Relaxed structures from a DFT study of Gd on Zr's site in HfZrO4 (P21)

They can include metastable forms and reference structures, such as a clean host or a free molecule. Learned potentials proposed many of the starting structures, and made any amorphous part.

A periodic cell (GdHf16O64Zr15, net moment 1 μB), relaxed in HSE06:
96
Lattice="-0.0046 0 10.5321 10.0993 0 5.2652 -0.0023 10.1551 5.266" pbc="T T T"
O 2.179 0.536 1.883
Gd 1.216 2.535 2.513
O 3.054 3.326 3.382
O 0.187 6.368 3.85
O 0.082 1.194 3.926
O 5.281 1.274 3.915
O 0.107 3.866 4.13
O 2.844 0.789 4.526
O 7.851 0.757 4.56
O 2.871 5.817 4.563
Hf 3.903 2.586 5.099
Hf 1.174 0.008 5.41
Hf 1.177 5.088 5.441
O 2.151 8.283 5.933
O 2.184 3.271 5.956
O 7.236 3.261 5.98
O 9.807 1.206 6.394
O 4.805 1.274 6.521
O 4.869 6.352 6.477
O 4.885 3.82 6.667
O 2.142 0.696 7.188
O 7.194 0.703 7.167
O 2.169 5.788 7.196
O 7.233 5.811 7.195
Zr 1.193 2.543 7.733
Zr 6.235 2.547 7.741
Zr 1.182 7.622 7.725
Zr 6.242 7.621 7.741
Zr 3.834 0.023 8.099
Zr 3.87 5.085 8.05
Zr 8.925 5.091 8.069
Zr 3.864 10.152 8.075
O 2.916 3.24 8.559
O 7.922 3.252 8.605
O 2.878 8.328 8.599
O 7.927 8.352 8.607
O 0.135 1.283 9.11
O 5.223 1.276 9.131
O 0.172 6.352 9.104
O 5.233 6.351 9.11
O 0.231 3.833 9.293
O 5.252 3.823 9.314
O 0.182 8.863 9.317
O 5.213 8.882 9.338
O 7.843 0.734 9.838
O 2.834 0.758 9.82
O 2.865 5.825 9.799
O 7.899 5.836 9.821
Hf 8.907 2.535 10.373
Hf 3.884 2.562 10.354
Hf 3.85 7.593 10.352
Hf 8.91 7.614 10.36
Hf 1.186 5.1 10.696
Hf 6.226 5.088 10.698
Hf 6.085 10.125 10.776
O 2.245 3.358 11.148
O 2.186 8.352 11.224
O 7.231 8.379 11.238
O 7.242 3.285 11.262
O 9.905 1.27 11.744
O 9.899 6.339 11.736
O 4.879 6.368 11.729
O 4.86 1.288 11.774
O 4.893 3.836 11.935
O 9.901 8.866 11.947
O 9.927 3.802 11.965
O 4.842 8.89 11.966
O 7.233 0.723 12.544
O 2.186 5.814 12.454
O 7.225 5.807 12.46
Zr 6.226 2.579 13.013
Zr 1.196 7.616 12.993
Zr 6.227 7.62 13.005
Zr 3.888 5.098 13.34
Zr 8.929 5.083 13.312
Zr 8.892 10.137 13.34
O 7.951 3.23 13.888
O 2.875 8.341 13.876
O 7.912 8.325 13.88
O 5.24 6.371 14.394
O 5.332 3.835 14.586
O 0.163 8.896 14.574
O 5.226 8.903 14.604
O 7.929 5.795 15.093
Hf 8.975 2.645 15.65
Hf 3.864 7.609 15.636
Hf 8.919 7.603 15.623
Hf 6.246 5.088 15.979
Hf 1.159 10.13 15.962
Hf 6.192 10.15 15.983
O 7.242 8.362 16.513
O 9.924 6.386 17.012
O 9.845 3.89 17.125
O 4.861 8.886 17.225
O 9.93 8.893 17.189
Zr 8.979 10.134 18.525

A periodic cell (GdHf16O64Zr15, charge +1), relaxed in DD-RSH-CAM:
96
Lattice="-0.0046 0 10.5321 10.0993 0 5.2652 -0.0023 10.1551 5.266" pbc="T T T"
Gd 1.181 2.577 2.604
O 2.989 3.419 3.451
O 0.173 6.349 3.844
O 0.051 1.167 3.903
O 5.244 1.271 3.911
O 0.096 3.842 4.152
O 2.712 0.837 4.272
O 7.913 0.725 4.556
O 2.824 5.942 4.564
Hf 3.903 2.572 5.107
Hf 1.14 0.009 5.43
Hf 6.252 0.012 5.478
Hf 1.184 5.092 5.452
O 7.228 3.247 6.006
O 2.205 3.316 5.979
O 2.275 8.613 6.098
O 9.992 1.239 6.417
O 4.855 1.254 6.479
O 4.913 6.318 6.453
O 4.874 3.8 6.697
O 2.239 9.803 6.909
O 2.206 0.773 7.096
O 7.243 0.743 7.189
O 7.267 5.811 7.183
O 2.215 5.904 7.161
Zr 1.193 2.555 7.719
Zr 6.269 7.555 7.74
Zr 6.215 2.533 7.767
Zr 1.139 7.625 7.816
Zr 3.838 0 8.059
Zr 3.853 5.093 8.066
Zr 8.927 5.066 8.083
Zr 4.011 10.031 8.177
O 2.861 3.312 8.592
O 7.888 3.275 8.63
O 7.895 8.348 8.62
O 2.919 8.236 8.674
O 0.109 1.268 9.032
O 5.164 1.259 9.127
O 0.174 6.325 9.105
O 5.222 6.337 9.11
O 0.187 3.786 9.337
O 5.227 3.808 9.338
O 0.194 8.838 9.332
O 5.235 8.885 9.365
O 2.74 0.834 9.784
O 7.806 0.751 9.811
O 2.853 5.793 9.834
O 7.878 5.838 9.819
Hf 8.866 2.506 10.379
Hf 3.853 2.558 10.352
Hf 3.85 7.559 10.403
Hf 8.899 7.586 10.375
Hf 1.013 0.04 10.481
Hf 6.188 0.005 10.718
Hf 1.172 5.04 10.711
Hf 6.228 5.058 10.707
O 2.237 3.313 11.24
O 7.236 3.281 11.285
O 2.221 8.408 11.278
O 7.244 8.371 11.264
O 9.89 1.273 11.733
O 4.908 6.341 11.739
O 9.945 6.353 11.74
O 4.746 1.244 11.8
O 9.898 8.851 11.912
O 4.891 3.817 11.976
O 9.943 3.813 11.992
O 4.875 8.88 11.99
O 2.208 5.844 12.447
O 7.164 0.748 12.457
O 7.257 5.822 12.45
Zr 6.21 2.564 13.031
Zr 1.184 7.61 12.987
Zr 6.253 7.614 12.984
Zr 3.875 5.1 13.342
Zr 8.916 5.055 13.331
Zr 8.887 10.106 13.322
O 7.907 3.273 13.905
O 7.927 8.336 13.891
O 2.815 8.413 13.975
O 5.229 6.37 14.388
O 0.126 8.856 14.548
O 5.297 3.821 14.615
O 5.241 8.891 14.596
O 7.915 5.813 15.097
Hf 8.909 2.549 15.646
Hf 3.993 7.581 15.6
Hf 8.912 7.591 15.652
Hf 6.27 5.036 15.985
O 7.262 8.384 16.526
O 9.954 6.379 17.004
O 9.835 3.864 17.172
O 4.899 8.826 17.231
O 9.926 8.904 17.205
Zr 8.837 10.146 18.545

A periodic cell (GdHf16O64Zr15, charge -1), relaxed in DD-RSH-CAM:
96
Lattice="-0.0046 0 10.5321 10.0993 0 5.2652 -0.0023 10.1551 5.266" pbc="T T T"
O 2.225 0.559 1.855
Gd 1.216 2.515 2.523
O 3.02 3.365 3.412
O 5.212 1.276 3.844
O 0.165 6.351 3.822
O 0.066 1.183 3.933
O 0.086 3.852 4.15
O 2.797 0.807 4.507
O 7.874 0.756 4.533
O 2.844 5.844 4.548
Hf 3.896 2.559 5.097
Hf 1.153 0.001 5.435
Hf 1.18 5.071 5.442
O 2.196 3.289 5.971
O 7.242 3.269 5.99
O 2.17 8.294 5.954
O 9.872 1.199 6.421
O 4.873 1.262 6.457
O 4.88 6.344 6.455
O 4.888 3.811 6.697
O 2.182 0.741 7.161
O 7.226 0.73 7.182
O 2.186 5.807 7.185
O 7.247 5.825 7.183
Zr 1.188 2.536 7.743
Zr 6.235 2.525 7.734
Zr 1.186 7.605 7.736
Zr 6.234 7.609 7.738
Zr 3.85 0.003 8.057
Zr 3.861 5.075 8.059
Zr 8.916 5.066 8.06
Zr 3.865 10.139 8.071
O 2.885 3.274 8.578
O 7.897 3.272 8.618
O 2.861 8.346 8.619
O 7.894 8.364 8.623
O 0.159 1.267 9.1
O 5.198 1.269 9.089
O 0.153 6.336 9.088
O 5.211 6.348 9.091
O 0.194 3.801 9.323
O 5.227 3.816 9.34
O 0.171 8.851 9.343
O 5.216 8.884 9.35
O 2.823 0.768 9.789
O 7.824 0.76 9.805
O 7.878 5.848 9.808
O 2.838 5.852 9.792
Hf 3.871 2.539 10.348
Hf 8.894 2.514 10.386
Hf 3.858 7.605 10.361
Hf 8.913 7.599 10.363
Hf 1.175 5.073 10.692
Hf 6.23 5.073 10.705
Hf 6.227 10.149 10.703
O 2.269 3.378 11.175
O 2.203 8.382 11.248
O 7.257 3.308 11.27
O 7.256 8.376 11.256
O 4.867 1.281 11.726
O 9.92 6.331 11.716
O 4.89 6.36 11.709
O 9.907 1.275 11.757
O 4.913 3.823 11.97
O 9.944 3.802 11.99
O 4.879 8.886 11.971
O 9.923 8.851 11.973
O 7.227 0.746 12.443
O 2.195 5.836 12.442
O 7.245 5.831 12.448
Zr 6.233 2.546 13.019
Zr 1.176 7.62 12.995
Zr 6.228 7.618 12.997
Zr 8.9 0.008 13.338
Zr 3.878 5.084 13.337
Zr 8.917 5.062 13.323
Zr 8.896 10.13 13.332
O 7.926 3.272 13.884
O 2.848 8.369 13.884
O 7.893 8.352 13.895
O 5.218 6.362 14.366
O 5.311 3.821 14.614
O 0.147 8.879 14.6
O 5.204 8.893 14.608
O 7.9 5.824 15.084
Hf 8.93 2.537 15.638
Hf 3.858 7.6 15.627
Hf 8.913 7.601 15.632
Hf 6.244 5.067 15.975
Hf 1.168 10.119 15.963
Hf 6.202 10.145 15.972
O 7.245 8.367 16.521
O 9.939 6.381 16.99
O 9.843 3.869 17.145
O 4.87 8.876 17.236
O 9.922 8.9 17.231

A periodic cell (GdHf16O64Zr15, net moment 1 μB), relaxed in DD-RSH-CAM:
96
Lattice="-0.0046 0 10.5321 10.0993 0 5.2652 -0.0023 10.1551 5.266" pbc="T T T"
O 2.215 0.552 1.859
Gd 1.225 2.515 2.521
O 3.033 3.357 3.408
O 0.168 6.358 3.825
O 0.061 1.18 3.91
O 5.271 1.262 3.901
O 0.092 3.855 4.144
O 2.822 0.813 4.506
O 2.848 5.84 4.543
O 7.838 0.768 4.557
Hf 3.904 2.575 5.1
Hf 1.182 5.072 5.441
O 2.166 8.299 5.948
O 2.203 3.288 5.971
O 7.258 3.279 5.999
O 9.827 1.2 6.377
O 4.814 1.262 6.507
O 4.889 6.343 6.455
O 4.901 3.808 6.687
O 2.161 0.718 7.169
O 7.209 0.723 7.156
O 2.191 5.811 7.177
O 7.258 5.836 7.176
Zr 1.196 2.528 7.736
Zr 6.24 2.528 7.742
Zr 1.183 7.61 7.727
Zr 6.247 7.608 7.746
Zr 3.867 5.07 8.043
Zr 3.826 0.014 8.1
Zr 8.919 5.078 8.067
Zr 3.868 10.138 8.074
O 2.894 3.264 8.572
O 7.9 3.276 8.621
O 2.853 8.354 8.615
O 7.904 8.377 8.621
O 0.114 1.278 9.084
O 5.202 1.27 9.113
O 0.154 6.341 9.08
O 5.215 6.341 9.085
O 0.219 3.827 9.314
O 5.234 3.815 9.333
O 0.164 8.852 9.335
O 5.191 8.871 9.366
O 2.81 0.782 9.8
O 7.819 0.757 9.819
O 2.844 5.844 9.777
O 7.878 5.857 9.802
Hf 8.898 2.517 10.378
Hf 3.878 2.551 10.352
Hf 3.841 7.576 10.351
Hf 8.904 7.605 10.36
Hf 1.194 5.091 10.69
Hf 6.23 5.075 10.696
Hf 1.174 10.149 10.672
Hf 6.083 10.108 10.783
O 2.267 3.383 11.17
O 2.206 8.372 11.239
O 7.261 3.308 11.28
O 7.246 8.397 11.257
O 9.923 1.259 11.723
O 9.916 6.33 11.713
O 4.898 6.364 11.708
O 4.878 1.286 11.755
O 4.912 3.829 11.959
O 9.945 3.792 11.987
O 4.86 8.885 11.992
O 9.916 8.857 11.968
O 2.211 5.841 12.435
O 7.248 5.83 12.444
O 7.253 0.749 12.528
Zr 6.234 2.565 13.019
Zr 1.2 7.604 12.996
Zr 6.232 7.603 13.009
Zr 3.887 5.086 13.337
Zr 8.926 5.066 13.306
Zr 8.883 10.123 13.332
O 7.937 3.25 13.908
O 7.888 8.347 13.898
O 2.851 8.368 13.893
O 5.224 6.363 14.371
O 5.319 3.825 14.603
O 0.142 8.891 14.59
O 5.205 8.898 14.628
O 7.912 5.812 15.076
Hf 3.858 7.595 15.638
Hf 8.917 7.589 15.623
Hf 8.979 2.639 15.655
Hf 6.253 5.068 15.977
Hf 1.161 10.117 15.962
Hf 6.199 10.14 15.987
O 7.265 8.382 16.531
O 9.947 6.382 16.99
O 9.857 3.884 17.137
O 9.947 8.887 17.21
O 4.88 8.876 17.25
Zr 8.97 10.123 18.516
